Relaxed surfaces of Cu3Ru4O12 (Im-3)

Miller indices refer to the conventional cell with roughly a = 7.4 Å. A slab's termination, or an adsorbate's site, needn't be the most stable one. Unless it was free, the lattice is the bulk crystal's, which may come from another functional.

A (100) slab with OH added as an adsorbate (Cu9HO37Ru12, net moment 0.5 μB), relaxed in RPBE with the first 26 atoms held:
59
Lattice="7.4337 0 0 0 7.4337 0 0 0 24.2406" pbc="T T F"
Cu 3.675 0 5.944
O 2.232 1.292 5.979
O 2.233 6.142 5.978
O 4.956 1.367 6.057
Cu 0.014 3.721 6.121
O 4.955 6.067 6.057
Cu 0.782 0 6.227
O 7.403 1.473 7.148
O 5.877 3.717 7.149
O 7.403 5.958 7.144
O 1.579 3.717 7.154
Ru 5.535 1.824 7.747
Ru 5.534 5.61 7.747
Ru 1.907 1.887 7.833
Ru 1.908 5.547 7.833
O 3.721 2.348 8.327
O 3.721 5.085 8.328
O 2.274 0 8.402
O 5.188 0 8.399
Cu 3.717 0 9.677
O 1.33 2.324 9.677
O 6.104 2.324 9.677
Cu 0 3.717 9.677
Cu 3.717 3.717 9.677
O 1.33 5.11 9.677
O 6.104 5.11 9.677
O 2.328 -0.001 11.022
O 5.113 0.002 11.019
O 3.72 2.394 11.075
O 3.72 5.046 11.071
Ru 1.845 1.877 11.531
Ru 5.607 1.891 11.512
Ru 1.839 5.549 11.527
Ru 5.596 5.562 11.541
O 0.002 1.335 12.024
O 0.008 6.103 11.983
O 6.04 3.723 12.145
O 1.4 3.713 12.158
Cu 3.764 7.397 13.312
O 2.418 1.346 13.362
O 5.03 1.383 13.363
O 2.447 6.023 13.355
O 5.117 6.051 13.401
Cu 7.415 7.431 13.424
Cu 7.425 3.719 13.556
O 0.001 1.371 14.821
O 0.026 6.029 14.754
O 1.448 3.704 14.938
O 5.995 3.669 14.937
Ru 1.941 1.772 15.175
Ru 5.467 1.805 15.178
Ru 1.955 5.61 15.169
Ru 5.546 5.611 15.357
O 3.694 2.274 15.711
O 3.739 5.191 15.651
O 2.147 7.413 15.799
O 5.28 0.056 15.859
O 6.208 5.274 17.15
H 6.086 6.101 17.655

A (100) slab with OH added as an adsorbate (Cu9HO37Ru12, net moment 0.7 μB), relaxed in RPBE with the first 31 atoms held:
59
Lattice="7.4337 0 0 0 7.4337 0 0 0 24.2406" pbc="T T F"
O 2.15 0.001 5.928
O 5.288 -0.001 5.917
O 3.717 2.269 6.001
O 3.718 5.165 6.001
Ru 5.483 1.799 6.545
Ru 5.484 5.633 6.546
Ru 1.952 1.801 6.552
Ru 1.953 5.634 6.552
O 1.446 3.717 6.802
O 5.992 3.717 6.796
O 7.433 1.385 6.931
O 0 6.049 6.931
Cu 7.432 3.717 8.223
Cu 7.431 0 8.315
Cu 3.72 0 8.419
O 2.415 1.385 8.373
O 5.021 1.383 8.365
O 2.415 6.049 8.373
O 5.019 6.049 8.365
O 0 1.33 9.74
O 1.393 3.717 9.677
O 6.041 3.717 9.677
O 0 6.104 9.74
Ru 1.858 1.858 10.205
Ru 5.575 1.858 10.205
Ru 1.858 5.575 10.205
Ru 5.575 5.575 10.205
O 2.324 0 10.734
O 5.11 0 10.734
O 3.717 2.387 10.671
O 3.717 5.047 10.671
O 1.337 2.363 12.042
Cu 7.408 3.72 12.037
O 6.095 2.315 12.058
Cu 3.729 3.733 12.094
O 1.327 5.095 12.058
O 6.041 5.056 12.072
Cu 3.719 7.406 12.062
O 2.278 0.006 13.335
O 5.149 7.396 13.35
O 3.742 2.347 13.428
O 3.68 5.086 13.495
Ru 1.885 1.854 13.897
Ru 5.606 1.804 13.956
Ru 1.78 5.607 13.959
Ru 5.581 5.563 14.047
O 0.028 1.363 14.292
O 7.377 6.024 14.28
O 6.024 3.662 14.599
O 1.464 3.759 14.561
O 5.062 1.311 15.659
O 2.422 1.435 15.668
O 4.949 5.979 15.704
Cu 3.723 7.426 15.745
Cu 0.14 3.167 15.829
O 2.13 6.296 15.802
Cu 0.978 0.27 16.435
H 6.471 1.501 17.176
O 7.42 1.73 17.204
